Relaxed structures: C2/c Li3TaO4(001) on Fm-3m LaN(100)

2 cells of Li3TaO4(001) on 5 of LaN(100), with [010] along [01-3]; the film is strained by −0.8% and −1.1% in the plane and +1.1% along its normal. The learned potential PET-MAD placed the film on the substrate, for up to three pairs of terminations. DFT then relaxed up to 6 Å on each side of the interface, with the rest of the substrate held and the rest of the film rigid, and the same atoms of each slab alone.

The interface (45 La, 60 Li, 45 N, 80 O and 20 Ta atoms), relaxed in r2SCAN+rVV10:
250
Lattice="3.7406 7.4812 0 -7.4812 3.7406 0 0 0 56" pbc="T T F"
La -7.479 3.743 6.596
La -3.738 3.743 6.596
La 0.002 3.743 6.596
La -3.738 7.483 6.596
La 0.002 7.484 6.596
N -1.877 1.858 6.689
N -5.617 5.598 6.689
N -1.877 5.598 6.689
N 1.864 5.598 6.689
N -1.877 9.339 6.689
N -0.004 0.003 9.041
N -3.744 3.743 9.041
N -0.004 3.743 9.041
N -3.744 7.484 9.041
N -0.004 7.484 9.041
La -1.868 1.871 9.122
La -5.608 5.611 9.122
La -1.868 5.611 9.122
La 1.873 5.611 9.122
La -1.868 9.352 9.122
La 0 0 11.717
N -1.87 1.87 11.717
La -3.741 3.741 11.717
La 0 3.741 11.717
N -5.611 5.611 11.717
N -1.87 5.611 11.717
N 1.87 5.611 11.717
La -3.741 7.481 11.717
La 0 7.481 11.717
N -1.87 9.351 11.717
N 0 0 14.362
La -1.87 1.87 14.362
N -3.741 3.741 14.362
N 0 3.741 14.362
La -5.611 5.611 14.362
La -1.87 5.611 14.362
La 1.87 5.611 14.362
N -3.741 7.481 14.362
N 0 7.481 14.362
La -1.87 9.351 14.362
La 0 0 17.007
N -1.87 1.87 17.007
La -3.741 3.741 17.007
La 0 3.741 17.007
N -5.611 5.611 17.007
N -1.87 5.611 17.007
N 1.87 5.611 17.007
La -3.741 7.481 17.007
La 0 7.481 17.007
N -1.87 9.351 17.007
N 0 0 19.652
La -1.87 1.87 19.652
N -3.741 3.741 19.652
N 0 3.741 19.652
La -5.611 5.611 19.652
La -1.87 5.611 19.652
La 1.87 5.611 19.652
N -3.741 7.481 19.652
N 0 7.481 19.652
La -1.87 9.351 19.652
La 0 0 22.297
N -1.87 1.87 22.297
La -3.741 3.741 22.297
La 0 3.741 22.297
N -5.611 5.611 22.297
N -1.87 5.611 22.297
N 1.87 5.611 22.297
La -3.741 7.481 22.297
La 0 7.481 22.297
N -1.87 9.351 22.297
La -1.852 1.84 24.94
N 0.007 3.809 24.904
La -1.807 5.571 24.966
La 1.872 5.598 24.962
La -5.59 5.684 24.952
N 0.044 7.43 25.01
N 3.695 7.429 24.976
N -3.791 7.545 25.049
La -1.887 9.322 24.968
N -3.772 3.716 25.07
N -5.918 5.828 27.323
N -1.962 1.778 27.37
N -1.87 5.74 27.361
La -3.704 3.604 27.496
La -7.392 3.879 27.494
N -1.772 9.41 27.468
La -3.678 7.353 27.642
La -0.028 7.474 27.617
La -0.075 3.678 27.809
N 2.032 5.663 27.957
Li -2.084 9.664 29.613
O -4.657 4.829 29.845
O -1.6 3.333 29.894
Ta 2.244 5.813 29.86
Li -2.038 1.39 29.953
O 3.268 7.487 29.992
O -3.529 8.453 30.008
O 0.489 6.674 30.151
O 1.3 3.986 30.379
Li -6.521 5.206 30.399
O -4.064 2.189 30.54
Li -0.503 4.993 30.645
Li -4.015 6.705 30.566
Li -1.279 7.323 30.593
Ta -3.118 4.141 30.668
O -2.301 5.806 30.766
O 2.302 5.649 32.219
Li -3.314 8.66 32.183
O 0.608 2.07 32.283
Li 3.25 7.628 32.304
Ta 1.491 3.799 32.372
Li 0.657 6.704 32.385
O -3.303 3.828 32.529
O -4.276 6.745 32.5
O -1.321 7.72 32.454
O 1.392 8.617 32.533
Ta -0.364 9.309 32.491
Li -1.205 2.708 32.636
O -0.356 4.758 32.592
O -2.191 10.403 32.62
Li -2.403 6.132 32.654
Li -5.165 4.869 32.782
O 1.351 3.942 34.392
Li 2.352 5.752 34.422
O -2.214 5.723 34.547
O 3.379 7.576 34.502
O -0.52 9.546 34.47
Li -2.077 1.112 34.566
O -1.307 3.02 34.626
Li -3.226 3.859 34.553
Ta -0.593 4.77 34.572
Li -4.039 6.822 34.568
O -3.227 8.631 34.637
Ta -2.501 10.349 34.576
Li 0.453 1.986 34.671
O -5.174 4.741 34.696
O 0.463 6.593 34.681
Li -1.439 7.608 34.684
O -5.955 3.036 36.548
O -0.344 4.906 36.548
Li -4.069 2.039 36.567
Li 1.542 3.909 36.567
O -4.2 6.617 36.603
O 1.411 8.487 36.603
Li -1.566 2.861 36.661
O -3.277 3.937 36.706
Ta -4.901 4.874 36.651
O 2.334 5.807 36.706
Ta 0.71 6.744 36.651
Li -3.437 8.472 36.661
O 0.61 1.942 36.765
Li -2.275 5.763 36.758
O -1.261 7.553 36.765
Li 3.336 7.633 36.758
Li -0.42 4.827 38.635
O -5.195 4.864 38.626
O 0.416 6.734 38.626
Li -2.29 10.438 38.635
Ta 0.463 2.199 38.738
O -1.284 2.893 38.682
Li -3.146 3.654 38.73
Li 2.465 5.524 38.73
Ta -1.408 7.81 38.738
O -3.155 8.504 38.682
O -0.374 0.236 38.844
Li -2.307 1.158 38.821
O 1.393 3.828 38.781
O -2.244 5.847 38.844
Li -4.178 6.769 38.821
O -0.478 9.439 38.781
O 0.482 1.91 40.707
Li -5.062 4.723 40.728
Li 0.549 6.593 40.728
O -1.388 7.521 40.707
Li -4.22 2.228 40.821
O -3.148 3.926 40.772
Li 1.391 4.099 40.821
Ta -2.221 5.558 40.812
O 2.463 5.796 40.772
Ta 3.39 7.428 40.812
Li -1.337 2.928 40.919
O -0.474 4.865 40.867
O -4.05 6.63 40.924
Li -3.208 8.539 40.919
O 1.561 8.5 40.924
O -2.345 10.476 40.867
Li 0.513 1.988 42.795
O 1.515 3.814 42.843
O -2.372 5.813 42.785
Li -1.357 7.599 42.795
O 3.239 7.684 42.785
O -0.355 9.425 42.843
Li -5.799 3.02 42.889
O -5.039 4.876 42.949
Li -0.188 4.89 42.889
Ta -4.341 6.619 42.899
O 0.572 6.746 42.949
Ta 1.27 8.489 42.899
O -1.416 2.85 43.004
Li -3.296 3.845 42.984
Li 2.315 5.716 42.984
O -3.286 8.461 43.004
Li -0.315 0.168 44.865
O -2.216 1.153 44.862
O -0.423 4.738 44.922
Li -2.185 5.779 44.865
O -4.086 6.764 44.862
O -2.293 10.349 44.922
O 0.453 2.038 45.023
Ta -1.157 3.009 44.972
Li 1.475 3.897 45.032
Li -5.272 4.727 44.983
Li 0.338 6.597 44.983
O -1.418 7.649 45.023
Ta -3.027 8.62 44.972
Li -0.396 9.508 45.032
O -3.109 3.803 45.085
O 2.502 5.673 45.085
O -1.438 2.99 46.936
Li -4.15 6.687 46.871
O -3.309 8.601 46.936
Li 1.461 8.557 46.871
O -4.998 4.748 46.993
O 0.612 6.618 46.993
Li 0.583 1.748 47.059
Li -6.041 3.033 47.085
Ta -3.239 4.081 47.098
Li -0.431 4.904 47.085
O -2.33 5.71 47.125
Ta 2.372 5.951 47.098
Li -1.287 7.359 47.059
O 3.28 7.58 47.125
O 1.526 3.903 47.152
O -0.345 9.514 47.152
Ta 1.439 3.635 49.047
O -3.227 3.791 49.002
O 2.384 5.661 49.002
Ta -0.431 9.246 49.047
O 0.598 1.963 49.095
O -1.273 7.574 49.095
Li -0.632 0.441 49.221
Li -2.502 6.052 49.221
Li -1.375 2.998 49.345
Li -3.246 8.609 49.345
Li -5.172 4.615 49.357
Li 0.439 6.486 49.357
O -0.095 4.616 49.554
O -4.303 6.824 49.57
O 1.308 8.695 49.57
O -1.965 10.227 49.554

The strained slab of C2/c Li3TaO4(001) alone (60 Li, 80 O and 20 Ta atoms), relaxed in r2SCAN+rVV10:
160
Lattice="3.7406 7.4812 0 -7.4812 3.7406 0 0 0 33.6" pbc="T T F"
O -1.677 3.115 6.998
O -4.929 4.652 7.017
O 0.682 6.521 7.019
O -3.551 8.728 6.984
Li -2.198 1.239 7.206
Li -0.379 4.729 7.204
Li -4.07 6.851 7.196
Li -2.25 10.341 7.196
Li 0.75 1.679 7.366
Li -1.119 7.287 7.364
Ta -3.195 4.089 7.54
O -2.357 5.763 7.497
Ta 2.417 5.959 7.538
O 3.255 7.633 7.498
O -4.143 2.079 7.592
O 1.469 3.947 7.592
O -3.271 3.826 9.437
O 2.343 5.694 9.437
Li -0.468 0.36 9.536
O 0.575 2.026 9.478
Ta 1.485 3.654 9.496
Li -2.338 5.972 9.536
O -1.296 7.637 9.477
Ta -0.387 9.265 9.495
Li -1.332 2.825 9.564
O -4.238 6.724 9.61
Li -3.204 8.434 9.576
O 1.372 8.595 9.607
O -0.312 4.748 9.669
Li -5.083 4.786 9.731
Li 0.528 6.656 9.731
O -2.183 10.359 9.67
O 1.358 3.93 11.511
O -0.512 9.54 11.511
Li -2.103 1.132 11.624
Li -3.228 3.841 11.572
Ta -0.594 4.728 11.636
O -2.207 5.693 11.585
Li 2.383 5.711 11.572
Li -3.97 6.74 11.624
O 3.404 7.563 11.585
Ta -2.464 10.339 11.637
Li 0.439 1.959 11.743
O -1.329 2.997 11.676
O -5.147 4.713 11.743
O 0.464 6.583 11.743
Li -1.43 7.57 11.745
O -3.198 8.607 11.676
O -5.946 3.017 13.607
Li 1.55 3.89 13.626
O -0.335 4.887 13.607
Li -0.32 9.501 13.626
Li -1.558 2.842 13.72
Ta -4.893 4.855 13.71
O -4.191 6.598 13.662
Ta 0.718 6.726 13.71
Li -3.428 8.453 13.72
O 1.42 8.469 13.662
O 0.618 1.924 13.824
O -3.268 3.918 13.765
Li -2.266 5.744 13.817
O 2.343 5.789 13.765
O -1.252 7.535 13.824
Li 3.345 7.614 13.817
O -1.276 2.874 15.741
O -5.186 4.845 15.685
Li -0.411 4.808 15.693
O 0.425 6.715 15.685
O -3.146 8.485 15.741
Li -2.281 10.419 15.693
Ta 0.471 2.18 15.797
Li -3.138 3.635 15.789
O 1.401 3.809 15.84
Li 2.473 5.505 15.789
Ta -1.399 7.791 15.797
O -0.469 9.42 15.84
O -0.365 0.217 15.903
O -2.235 5.828 15.903
Li -4.169 6.75 15.88
Li 1.442 8.62 15.88
O 0.491 1.891 17.766
O -3.139 3.908 17.831
Li -5.053 4.704 17.787
O 2.472 5.778 17.831
Li 0.557 6.574 17.787
O -1.379 7.502 17.766
Li -4.211 2.21 17.88
Li 1.4 4.08 17.88
O -0.466 4.846 17.926
Ta -2.213 5.539 17.871
Ta 3.398 7.409 17.871
O -2.336 10.457 17.926
Li -1.329 2.909 17.977
O -4.041 6.611 17.983
Li -3.199 8.52 17.977
O 1.57 8.482 17.983
O -2.363 5.795 19.844
O 3.248 7.665 19.844
Li 0.522 1.969 19.854
Li -5.79 3.001 19.948
O 1.524 3.796 19.901
Li -0.179 4.871 19.948
Li -1.349 7.58 19.854
O -0.347 9.406 19.901
Li -3.287 3.827 20.043
O -5.03 4.857 20.008
Li 2.324 5.697 20.043
Ta -4.333 6.6 19.958
O 0.58 6.727 20.008
Ta 1.278 8.47 19.958
O -1.407 2.832 20.063
O -3.278 8.442 20.063
O -2.207 1.134 21.921
Li -2.177 5.76 21.924
O -4.077 6.745 21.921
Li 3.434 7.631 21.924
Ta -1.149 2.99 22.03
Li -5.264 4.708 22.042
O -0.414 4.72 21.981
Li 0.347 6.578 22.042
Ta -3.019 8.601 22.03
O -2.284 10.331 21.981
O 0.461 2.019 22.081
O -3.101 3.784 22.144
Li 1.483 3.878 22.091
O 2.51 5.655 22.144
O -1.409 7.63 22.081
Li -0.387 9.489 22.091
Li -4.141 6.668 23.93
Li 1.47 8.538 23.93
O -1.43 2.971 23.995
O -3.3 8.582 23.995
Li 0.592 1.729 24.118
O -4.99 4.729 24.052
Li -0.422 4.885 24.144
O 0.621 6.599 24.052
Li -1.279 7.34 24.118
Li -2.292 10.496 24.144
O 1.534 3.884 24.211
Ta -3.23 4.062 24.157
O -2.322 5.691 24.183
Ta 2.381 5.932 24.157
O 3.289 7.561 24.183
O -0.336 9.495 24.211
Ta 1.447 3.616 26.105
O -3.218 3.772 26.061
O 2.393 5.642 26.061
Ta -0.423 9.227 26.105
O 0.606 1.944 26.154
O -1.264 7.555 26.154
Li -0.623 0.422 26.28
Li -2.493 6.033 26.28
Li -1.367 2.979 26.404
Li -5.164 4.597 26.416
Li 0.447 6.467 26.416
Li -3.237 8.59 26.404
O -0.086 4.597 26.613
O -4.294 6.806 26.629
O 1.317 8.676 26.629
O -1.957 10.208 26.613

The interface (45 La, 60 Li, 45 N, 80 O and 20 Ta atoms), relaxed in r2SCAN+rVV10:
250
Lattice="3.7406 7.4812 0 -7.4812 3.7406 0 0 0 56" pbc="T T F"
La -7.479 3.743 6.585
La -3.738 3.743 6.585
La 0.002 3.743 6.585
La -3.738 7.483 6.585
La 0.002 7.484 6.585
N -1.877 1.858 6.679
N -5.617 5.598 6.679
N -1.877 5.598 6.679
N 1.864 5.598 6.679
N -1.877 9.339 6.679
N -0.004 0.003 9.031
N -3.744 3.743 9.031
N -0.004 3.743 9.031
N -3.744 7.484 9.031
N -0.004 7.484 9.031
La -1.868 1.871 9.112
La -5.608 5.611 9.112
La -1.868 5.611 9.112
La 1.873 5.611 9.112
La -1.868 9.352 9.112
La 0 0 11.707
N -1.87 1.87 11.707
La -3.741 3.741 11.707
La 0 3.741 11.707
N -5.611 5.611 11.707
N -1.87 5.611 11.707
N 1.87 5.611 11.707
La -3.741 7.481 11.707
La 0 7.481 11.707
N -1.87 9.351 11.707
N 0 0 14.351
La -1.87 1.87 14.351
N -3.741 3.741 14.351
N 0 3.741 14.351
La -5.611 5.611 14.351
La -1.87 5.611 14.351
La 1.87 5.611 14.351
N -3.741 7.481 14.351
N 0 7.481 14.351
La -1.87 9.351 14.351
La 0 0 16.997
N -1.87 1.87 16.997
La -3.741 3.741 16.997
La 0 3.741 16.997
N -5.611 5.611 16.997
N -1.87 5.611 16.997
N 1.87 5.611 16.997
La -3.741 7.481 16.997
La 0 7.481 16.997
N -1.87 9.351 16.997
N 0 0 19.642
La -1.87 1.87 19.642
N -3.741 3.741 19.642
N 0 3.741 19.642
La -5.611 5.611 19.642
La -1.87 5.611 19.642
La 1.87 5.611 19.642
N -3.741 7.481 19.642
N 0 7.481 19.642
La -1.87 9.351 19.642
La 0 0 22.286
N -1.87 1.87 22.286
La -3.741 3.741 22.286
La 0 3.741 22.286
N -5.611 5.611 22.286
N -1.87 5.611 22.286
N 1.87 5.611 22.286
La -3.741 7.481 22.286
La 0 7.481 22.286
N -1.87 9.351 22.286
La -1.933 1.893 24.91
La -5.579 5.584 24.93
La 1.905 5.621 24.887
La -1.838 5.668 24.927
N -0.063 7.491 24.916
La -1.855 9.353 24.933
N -3.681 11.189 24.935
N -3.799 3.702 25.003
N 0.025 3.715 25.014
N -3.679 7.532 24.966
N -2.073 1.592 27.27
N -2.01 5.626 27.316
N 1.955 5.553 27.289
La 0.14 3.775 27.442
N -5.665 5.726 27.419
La -0.142 0.088 27.454
La -3.603 3.799 27.605
La -3.736 7.454 27.57
La 0.083 7.391 27.696
N -1.924 9.527 27.891
Li -5.942 5.405 29.559
O -0.987 2.758 29.785
O 0.413 5.854 29.83
Ta -2.057 9.722 29.798
O -4.713 3.95 29.961
Li 2.387 5.401 30.008
O -3.739 10.713 29.95
O -2.894 7.947 30.084
Li -1.548 0.937 30.294
O -0.194 8.806 30.29
O 1.623 3.445 30.478
Li -3.586 6.157 30.507
Li -1.248 6.919 30.465
Li -2.998 3.43 30.594
Ta -0.381 4.328 30.604
O -2.059 5.121 30.677
O -1.878 9.736 32.148
Li -4.926 4.094 32.175
O 1.679 8.04 32.197
Li -2.973 8.07 32.248
Li -3.8 10.867 32.193
Ta -0.129 8.744 32.296
O -3.937 6.145 32.383
Ta -5.662 6.827 32.417
O -0.971 7.063 32.446
O -2.971 3.159 32.502
O -0.056 4.153 32.458
O -6.613 5.209 32.453
Li 0.889 6.208 32.52
O -4.866 8.831 32.512
Li -2.139 5.485 32.574
Li -0.993 2.119 32.713
O -0.093 8.974 34.323
Li -2.017 9.868 34.349
O -5.689 7.136 34.38
O -3.896 10.699 34.417
Ta -3.027 3.443 34.479
O -4.748 4.162 34.539
Li -0.155 4.327 34.469
Li -6.597 4.892 34.486
O -2.068 5.069 34.457
Ta 2.641 5.348 34.482
O 0.898 6.082 34.538
Li -0.995 6.885 34.482
O -1.179 2.364 34.606
Li -3.872 6.105 34.58
O -3.031 8.007 34.594
Li 1.707 7.968 34.582
O -2.835 3.221 36.458
O -6.758 5.167 36.514
Li -5.729 7.019 36.466
O -1.147 7.037 36.514
O -4.705 8.832 36.458
Li -0.118 8.889 36.466
Ta -0.88 2.408 36.57
Li -5.032 4.134 36.562
O -0.134 4.129 36.613
Li 0.579 6.004 36.562
Ta -2.75 8.018 36.57
O -2.005 9.74 36.613
Li -1.921 5.178 36.652
O -3.819 6.172 36.675
O 1.792 8.042 36.675
Li -3.791 10.789 36.652
O -1.123 2.25 38.539
O -2.993 7.861 38.539
Li -3.027 3.243 38.56
O -4.813 4.296 38.604
Ta -4.063 6.016 38.644
O 0.798 6.167 38.604
Ta 1.547 7.887 38.644
Li -4.897 8.854 38.56
Li 0.083 4.29 38.652
O -5.666 6.998 38.699
O -0.055 8.868 38.699
Li -1.787 9.901 38.652
Li -6.698 5.146 38.75
O -2.108 5.197 38.756
Li -1.087 7.016 38.75
O 3.502 7.067 38.756
Li -1.079 2.321 40.626
O -3.769 6.049 40.617
Li -2.949 7.932 40.626
O 1.842 7.919 40.617
Li 1.663 3.502 40.721
O -0.219 4.219 40.674
Ta -1.943 4.957 40.731
Li -0.207 9.113 40.721
O -2.089 9.83 40.674
Ta -3.813 10.568 40.731
O -2.918 3.353 40.781
Li -4.789 4.129 40.816
O -6.713 5.036 40.836
Li 0.822 6 40.816
O -1.102 6.906 40.836
O -4.789 8.964 40.781
O -1.974 5.258 42.701
Li -3.902 6.169 42.72
Li 1.708 8.039 42.72
O -3.844 10.869 42.701
Ta 0.735 1.593 42.804
Li -2.876 3.054 42.814
O -5.772 6.941 42.757
Ta -1.135 7.204 42.804
Li -4.747 8.665 42.814
O -0.162 8.811 42.757
O -0.989 2.331 42.859
O -4.917 4.243 42.918
Li -0.13 4.228 42.911
O 0.694 6.113 42.918
O -2.859 7.942 42.859
Li -2 9.839 42.911
O -2.998 3.318 44.832
O -6.589 5.091 44.772
Li -1.988 5.15 44.779
O -0.979 6.961 44.772
O -4.869 8.929 44.832
Li -3.858 10.761 44.779
Li -1.279 2.29 44.898
Ta -4.619 4.266 44.886
O -3.9 6.004 44.936
Ta 0.992 6.136 44.886
Li -5.66 7.05 44.943
Li -3.149 7.901 44.898
O 1.711 7.875 44.936
Li -0.049 8.921 44.943
O -0.065 4.314 45.002
O -1.935 9.925 45.002
Li 0.666 1.424 46.766
Li -1.204 7.035 46.766
O -1.063 2.46 46.92
O -4.852 4.118 46.851
O 0.759 5.989 46.851
O -2.934 8.071 46.92
Li -2.951 3.288 47.025
Ta -0.35 4.208 47.016
O -1.952 5.163 47.039
Li -3.638 6.138 46.982
Li 1.973 8.009 46.982
Li -4.821 8.899 47.025
Ta -2.221 9.819 47.016
O -3.823 10.774 47.039
O -5.826 7.01 47.071
O -0.215 8.881 47.071
O -0.053 4.226 48.919
O -1.923 9.837 48.919
O -3.91 6.027 49.014
Ta -5.585 6.86 48.966
O 1.701 7.897 49.014
Ta 0.026 8.731 48.966
Li -1.988 5.552 49.144
Li 3.623 7.423 49.144
Li -4.605 4.117 49.231
Li 1.006 5.988 49.231
Li -1.088 2.427 49.299
Li -2.958 8.038 49.299
O 0.816 1.661 49.51
O -3.06 2.956 49.455
O -1.055 7.272 49.51
O -4.93 8.567 49.455

The strained slab of C2/c Li3TaO4(001) alone (60 Li, 80 O and 20 Ta atoms), relaxed in r2SCAN+rVV10:
160
Lattice="3.7406 7.4812 0 -7.4812 3.7406 0 0 0 33.6" pbc="T T F"
O -0.848 2.506 6.968
O -4.997 3.912 6.984
O 0.614 5.782 6.984
O -2.718 8.116 6.968
Li -6.577 5.196 7.138
Li -0.967 7.066 7.138
Li -3.135 3.39 7.227
Li 2.475 5.261 7.227
Li -3.545 6.343 7.331
Li 2.066 8.213 7.331
Ta -0.342 4.245 7.511
O -2.02 5.068 7.471
Ta -2.212 9.856 7.511
O -3.891 10.679 7.471
O -5.77 7.097 7.564
O -0.159 8.967 7.564
O -0.079 4.153 9.409
O -3.885 6.131 9.447
O 1.726 8.001 9.447
O -1.949 9.764 9.409
Li -4.8 4.201 9.52
Li -2.084 5.357 9.502
Li 0.811 6.071 9.52
Ta -5.608 6.84 9.465
Li 3.527 7.228 9.502
Ta 0.003 8.711 9.465
O -2.978 3.187 9.64
O -6.58 5.223 9.568
O -0.969 7.094 9.568
O -4.848 8.798 9.64
Li -0.964 2.25 9.728
Li -2.834 7.861 9.728
Li -0.144 4.291 11.546
O -5.693 7.134 11.481
O -0.082 9.005 11.481
Li -2.014 9.902 11.546
Ta -3 3.461 11.605
Li -6.598 4.951 11.597
O -2.041 5.08 11.556
Ta 2.611 5.331 11.605
Li -0.987 6.822 11.597
O -3.911 10.691 11.556
O -1.154 2.385 11.716
O -4.731 4.192 11.652
Li -3.874 6.098 11.716
O 0.88 6.062 11.652
O -3.025 7.996 11.716
Li 1.737 7.968 11.716
O -2.826 3.224 13.579
O -6.749 5.169 13.635
Li -5.72 7.021 13.587
O -1.138 7.04 13.635
O -4.696 8.834 13.579
Li -0.109 8.892 13.587
Ta -0.871 2.41 13.691
Li -5.023 4.136 13.683
O -0.125 4.131 13.734
Li 0.588 6.006 13.683
Ta -2.741 8.021 13.691
O -1.996 9.742 13.734
Li -1.912 5.18 13.773
O -3.81 6.174 13.796
O 1.801 8.044 13.796
Li -3.782 10.791 13.773
O -1.114 2.252 15.659
Li -3.018 3.245 15.681
O -4.804 4.299 15.725
O 0.807 6.169 15.725
O -2.984 7.863 15.659
Li -4.888 8.856 15.681
Li 0.092 4.292 15.773
Ta -4.055 6.019 15.764
O -5.657 7.001 15.82
Ta 1.556 7.889 15.764
O -0.046 8.871 15.82
Li -1.778 9.903 15.773
Li -6.689 5.148 15.871
O -2.1 5.199 15.877
Li -1.078 7.018 15.871
O 3.511 7.07 15.877
Li -1.07 2.324 17.747
O -3.76 6.051 17.738
Li -2.94 7.935 17.747
O 1.851 7.922 17.738
Li 1.672 3.504 17.842
O -0.21 4.221 17.795
Li -0.198 9.115 17.842
O -2.08 9.832 17.795
O -2.909 3.355 17.902
Li -4.78 4.132 17.937
Ta -1.934 4.959 17.851
Li 0.831 6.002 17.937
O -4.78 8.966 17.902
Ta -3.804 10.57 17.851
O -6.704 5.038 17.956
O -1.093 6.909 17.956
O -1.965 5.261 19.822
Li -3.894 6.171 19.841
Li 1.717 8.042 19.841
O -3.835 10.871 19.822
Ta 0.744 1.596 19.925
Li -2.867 3.056 19.935
O -5.763 6.943 19.877
Ta -1.126 7.207 19.925
Li -4.738 8.667 19.935
O -0.153 8.814 19.877
O -0.98 2.333 19.98
O -4.908 4.246 20.039
Li -0.121 4.23 20.032
O 0.703 6.116 20.039
O -2.85 7.944 19.98
Li -1.991 9.841 20.032
O -6.58 5.093 21.893
Li -1.979 5.152 21.9
O -0.97 6.963 21.893
Li -3.849 10.763 21.9
Li -1.27 2.292 22.018
O -2.989 3.32 21.953
Ta -4.61 4.268 22.006
Ta 1.001 6.138 22.006
Li -3.14 7.903 22.018
O -4.86 8.931 21.953
O -0.056 4.317 22.123
O -3.891 6.007 22.057
Li -5.651 7.053 22.063
O 1.72 7.877 22.057
Li -0.04 8.923 22.063
O -1.926 9.928 22.123
Li 0.675 1.427 23.886
Li -1.195 7.037 23.886
O -1.055 2.463 24.041
O -4.843 4.121 23.971
O 0.768 5.991 23.971
O -2.925 8.074 24.041
Li -2.942 3.29 24.145
Ta -0.341 4.21 24.137
Li -3.629 6.141 24.103
Li 1.982 8.011 24.103
Li -4.812 8.901 24.145
Ta -2.212 9.821 24.137
O -1.943 5.166 24.16
O -5.817 7.013 24.192
O -0.206 8.883 24.192
O -3.814 10.777 24.16
O -0.044 4.229 26.04
O -1.915 9.84 26.04
O -3.901 6.029 26.135
Ta -5.576 6.863 26.087
O 1.71 7.899 26.135
Ta 0.035 8.733 26.087
Li -1.979 5.555 26.265
Li 3.632 7.425 26.265
Li -1.079 2.429 26.419
Li -4.596 4.12 26.352
Li 1.014 5.99 26.352
Li -2.949 8.04 26.419
O 0.824 1.664 26.63
O -3.051 2.959 26.576
O -1.046 7.275 26.63
O -4.922 8.57 26.576
